Relaxed point defects in GeTiO4 (P2/c)

Each is one defect in a periodic cell, named by the atoms that it adds and removes. Nearby atoms may have rearranged, and its site needn't be the most stable one. Unless it was free, the lattice is the bulk crystal's, which may come from another functional.

One O vacancy (Ge16O63Ti16), relaxed in r2SCAN:
95
Lattice="8.8876 -5.4002 -0.0484 -8.8876 -5.4002 0.0484 0.1369 16.2005 -9.6859" pbc="T T T"
O 7.969 10.138 -9.405
O 3.586 10.221 -9.378
O -1.079 7.484 -9.257
O -5.333 10.208 -9.298
O -0.878 10.201 -9.328
O -1.059 12.845 -9.258
O 3.398 12.85 -9.294
O 3.305 7.462 -9.22
Ge 4.537 6.254 -8.493
Ti -2.126 9.012 -8.47
Ti 2.42 9.102 -8.55
Ti 6.834 9.064 -8.532
Ge 0.107 11.639 -8.478
Ge -4.303 6.28 -8.443
Ti -6.595 9.029 -8.433
Ge 0.373 6.655 -8.303
O 5.704 7.443 -7.708
O -3.166 7.479 -7.658
O -3.36 4.804 -7.607
O 1.119 4.763 -7.611
O -7.608 7.435 -7.641
O 1.098 10.143 -7.637
O -3.365 10.198 -7.594
O 7.986 6.001 -6.955
O 3.364 3.339 -6.86
O -5.365 5.999 -6.895
O -0.911 6.017 -6.88
O 3.497 6.028 -6.925
O -1.055 8.728 -6.855
O 3.315 8.723 -6.881
O -1.088 3.351 -6.839
Ti -2.161 1.827 -6.085
Ti 2.299 1.836 -6.069
Ge 4.526 4.543 -6.071
Ge 0.082 4.571 -6.068
Ti -2.123 7.181 -6.056
Ge 0.084 9.961 -6.055
Ge -4.375 4.569 -6.039
Ti 2.416 7.217 -5.914
O -3.213 3.356 -5.253
O 1.248 3.353 -5.261
O 5.7 3.355 -5.287
O -3.376 0.612 -5.191
O 1.07 0.605 -5.204
O -7.629 3.319 -5.245
O -3.389 6.012 -5.185
O 1.079 6.022 -5.215
O -0.929 -0.619 -4.482
O 3.489 -0.622 -4.51
O 7.778 2.046 -4.468
O -0.93 4.786 -4.479
O 3.51 4.798 -4.5
O -5.515 2.048 -4.371
O 3.322 2.048 -4.438
O -1.132 2.055 -4.429
Ge 4.495 0.839 -3.657
Ge 0.055 -4.566 -3.632
Ti -2.151 -1.851 -3.635
Ti 2.223 -1.749 -3.599
Ge -4.329 0.812 -3.586
Ge 0.021 0.854 -3.648
Ti -2.178 3.581 -3.625
Ti 2.282 3.591 -3.637
O 1.232 -3.341 -2.864
O -3.229 -3.353 -2.825
O -3.382 -0.616 -2.764
O 1.017 -0.597 -2.77
O 5.47 -0.608 -2.809
O -3.221 2.061 -2.818
O 1.201 2.054 -2.845
O -7.845 -0.606 -2.73
O -0.966 -4.776 -2.058
O 3.494 -4.782 -2.087
O -0.98 0.623 -2.062
O 3.46 0.617 -2.087
O -5.598 -2.039 -1.968
O -1.149 -2.048 -2.001
O 3.282 -2.037 -2.027
O 7.736 -2.038 -2.046
Ge 0.006 -6.224 -1.213
Ti -6.692 -3.613 -1.184
Ti -2.212 -3.568 -1.183
Ti 2.255 -3.584 -1.214
Ti 6.711 -3.583 -1.217
Ge -4.394 -0.843 -1.212
Ge -0.014 -0.814 -1.165
Ge 4.453 -0.821 -1.23
O 1.167 -7.451 -0.399
O -3.278 -7.434 -0.397
O 1.01 -4.793 -0.356
O 5.451 -4.787 -0.382
O -3.293 -2.07 -0.403
O 1.178 -2.046 -0.43
O -7.897 -4.77 -0.331
O -3.471 -4.772 -0.332
